Relaxed surfaces of InBrPb2Te2 (Cmcm)

Miller indices refer to the conventional cell with roughly a = 4.5 Å, b = 25.4 Å, c = 13.8 Å. A slab's termination, or an adsorbate's site, needn't be the most stable one. Unless it was free, the lattice is the bulk crystal's, which may come from another functional.

A (010) slab (4 Br, 4 In, 8 Pb and 8 Te atoms), relaxed in r2SCAN+rVV10:
24
Lattice="4.5056 0 0 0 13.9364 0 0 0 24.8505" pbc="T T F"
In 0 10.452 7.258
Te 2.253 8.011 7.49
Te 2.253 12.893 7.49
Pb 0 1.062 7.758
Pb 0 5.907 7.758
Br 2.253 3.484 7.984
Br 0 10.452 10.309
Pb 2.253 8.061 10.579
Pb 2.253 12.843 10.579
Te 0 1.051 10.804
Te 0 5.917 10.804
In 2.253 3.484 11.016
In 0 10.452 13.835
Te 2.253 8.019 14.046
Te 2.253 12.885 14.046
Pb 0 1.093 14.271
Pb 0 5.875 14.271
Br 2.253 3.484 14.542
Br 0 10.452 16.866
Pb 2.253 8.03 17.093
Pb 2.253 12.875 17.093
Te 0 1.043 17.361
Te 0 5.925 17.361
In 2.253 3.484 17.592

A (010) slab (4 Br, 4 In, 8 Pb and 8 Te atoms), relaxed in r2SCAN+rVV10:
24
Lattice="4.5056 0 0 0 13.9364 0 0 0 24.5303" pbc="T T F"
In 0 10.452 7.199
Te 2.253 8.028 7.56
Te 2.253 12.877 7.56
Pb 0 1.086 7.671
Pb 0 5.882 7.671
Br 2.253 3.484 8
Br 0 10.452 10.22
Pb 2.253 8.057 10.583
Pb 2.253 12.848 10.583
Te 0 1.101 10.668
Te 0 5.867 10.668
In 2.253 3.484 11.025
In 2.253 10.452 13.506
Pb 2.253 1.089 13.948
Pb 2.253 5.88 13.948
Te 0 8.07 13.862
Te 0 12.835 13.862
Br 0 3.484 14.311
Br 2.253 10.452 16.53
Pb 0 8.055 16.86
Pb 0 12.85 16.86
Te 2.253 1.06 16.97
Te 2.253 5.909 16.97
In 0 3.484 17.332

A (061) slab (12 Br, 12 In, 24 Pb and 24 Te atoms), relaxed in r2SCAN+rVV10 with the first 36 atoms held:
72
Lattice="4.5056 0 0 2.2528 43.7459 0 0 0 29.2677" pbc="T T F"
Pb 4.506 17.426 11.714
Br 4.506 7.714 11.929
Te 2.253 39.343 11.864
Br 2.253 15.04 12.042
Pb 2.253 5.286 12.277
Te 4.506 27.168 12.344
Te 4.506 3.198 12.871
In 4.506 37.185 12.925
Pb 2.253 25.119 13.021
Pb 4.506 12.883 13.112
In 2.253 0.817 13.208
Te 2.253 34.804 13.262
Te 2.253 10.834 13.789
Pb 4.506 32.716 13.856
Br 4.506 22.962 14.091
Br 2.253 30.288 14.205
Te 2.253 42.405 14.269
Pb 2.253 20.576 14.419
In 4.506 8.605 14.822
Te 4.506 18.502 15.012
Pb 4.506 40.344 14.952
Te 2.253 6.181 15.222
Pb 4.506 28.084 15.282
In 2.253 16.078 15.412
Pb 4.506 4.106 15.815
Te 2.253 26.024 15.965
Br 2.253 38.141 16.029
Br 2.253 1.721 16.142
Te 4.506 13.848 16.445
Pb 4.506 35.713 16.378
In 4.506 23.865 17.026
Te 2.253 33.625 16.972
Pb 2.253 11.8 17.121
Pb 2.253 43.309 17.213
In 4.506 31.244 17.309
Te 2.253 21.484 17.363
In 2.253 42.676 7.518
Br 4.506 20.945 7.9
Pb 2.253 18.711 8.265
Te 4.506 40.535 8.27
Te 4.506 16.602 8.785
In 2.253 14.181 9.082
Pb 2.253 38.451 9.053
Br 4.506 36.304 9.953
Te 4.506 11.959 10.146
Br 2.253 43.539 10.24
Pb 2.253 33.867 10.416
In 4.506 21.871 10.56
Pb 2.253 9.976 10.886
Te 4.506 31.806 10.963
Te 2.253 19.604 11.204
Pb 4.506 41.504 11.183
In 2.253 29.378 11.332
Te 4.506 41.251 17.849
Pb 4.506 19.434 17.891
Br 4.506 9.62 18.126
Br 2.253 16.982 18.306
Te 2.253 29.079 18.354
Pb 2.253 7.087 18.497
In 2.253 39.021 18.902
Te 4.506 5.071 19.059
Pb 4.506 27.106 19.082
Pb 4.506 14.744 19.328
Te 4.506 36.562 19.272
Pb 2.253 34.479 19.843
Te 2.253 12.76 20.101
Br 4.506 32.079 20.154
In 4.506 10.541 20.95
Pb 2.253 29.783 21.339
Te 2.253 8.162 21.535
Pb 4.506 6.157 21.854
Te 4.506 27.795 21.956

A (021) slab (8 Br, 8 In, 16 Pb and 16 Te atoms), relaxed in r2SCAN+rVV10:
48
Lattice="4.5056 0 0 2.2528 18.9716 0 0 0 36.0309" pbc="T T F"
In 4.506 2.784 7.553
Te 2.253 1.175 9.15
Pb 2.253 10.69 9.208
Br 4.506 4.762 9.617
Te 4.506 9.007 10.343
Pb 2.253 18.596 10.76
Pb 2.253 3.32 11.346
Te 2.253 12.871 11.263
In 2.253 7.076 11.806
Br 4.506 17.049 12.485
Pb 4.506 11.254 12.624
Te 4.506 1.678 12.892
Te 4.506 5.518 13.679
Pb 2.253 15.046 13.838
Br 2.253 9.173 14
In 2.253 0.221 14.793
Pb 2.253 3.999 15.228
Te 4.506 13.416 15.273
Pb 4.506 7.666 15.9
Te 2.253 17.169 16.09
In 2.253 11.426 16.695
Br 4.506 2.456 17.129
Te 2.253 6.129 17.418
Pb 4.506 15.551 17.519
Pb 2.253 0.414 18.512
Te 4.506 9.836 18.612
Br 2.253 13.509 18.902
In 4.506 4.539 19.336
Te 2.253 17.767 19.94
Pb 2.253 8.299 20.131
Te 2.253 2.549 20.758
Pb 4.506 11.966 20.803
In 4.506 15.743 21.238
Br 4.506 6.792 22.031
Pb 4.506 0.918 22.193
Te 2.253 10.446 22.352
Te 2.253 14.286 23.139
Pb 2.253 4.711 23.407
Br 4.506 17.887 23.546
In 4.506 8.888 24.225
Pb 4.506 12.644 24.685
Te 4.506 3.094 24.768
Pb 2.253 16.34 25.271
Te 2.253 6.958 25.688
Br 2.253 11.202 26.414
Pb 4.506 5.275 26.823
Te 4.506 14.79 26.881
In 2.253 13.181 28.478

A (041) slab (8 Br, 8 In, 16 Pb and 16 Te atoms), relaxed in r2SCAN+rVV10 with the first 30 atoms held:
48
Lattice="4.5056 0 0 2.2528 30.7016 0 0 0 31.0418" pbc="T T F"
In 4.506 8.143 11.586
In 4.506 23.561 11.731
In 4.506 0.793 12.291
Te 2.253 6.146 12.926
Te 4.506 13.727 12.865
Te 4.506 29.18 12.943
Te 2.253 21.49 13.053
Pb 2.253 11.751 13.73
Pb 2.253 27.19 13.811
Pb 4.506 4.195 13.878
Pb 4.506 19.55 13.997
Br 4.506 9.43 14.373
Br 4.506 24.83 14.48
Br 2.253 2.155 15.24
Br 2.253 17.555 15.347
Pb 2.253 7.436 15.723
Pb 2.253 22.791 15.842
Pb 2.253 30.497 15.909
Pb 4.506 15.235 15.99
Te 4.506 5.496 16.667
Te 4.506 20.84 16.794
Te 4.506 28.507 16.777
Te 2.253 13.258 16.855
In 2.253 26.192 17.429
In 4.506 10.909 17.575
In 2.253 3.424 17.989
In 2.253 18.842 18.134
Te 4.506 1.075 18.709
Te 4.506 16.527 18.786
Te 4.506 24.195 18.769
Te 4.506 3.597 7.218
Pb 2.253 1.709 8.098
Br 2.253 30.292 9.588
Pb 4.506 4.659 9.972
Pb 4.506 12.344 10.241
Pb 4.506 27.948 10.21
Te 2.253 10.384 10.816
Te 2.253 2.807 10.963
Te 2.253 25.964 11.055
Pb 4.506 29.795 19.487
Pb 2.253 14.507 19.634
Pb 2.253 22.132 19.728
Br 4.506 12.241 20.087
Br 2.253 27.45 20.259
Br 4.506 20.253 20.932
Pb 4.506 25.44 21.442
Te 2.253 23.48 22.487
In 4.506 21.459 23.524
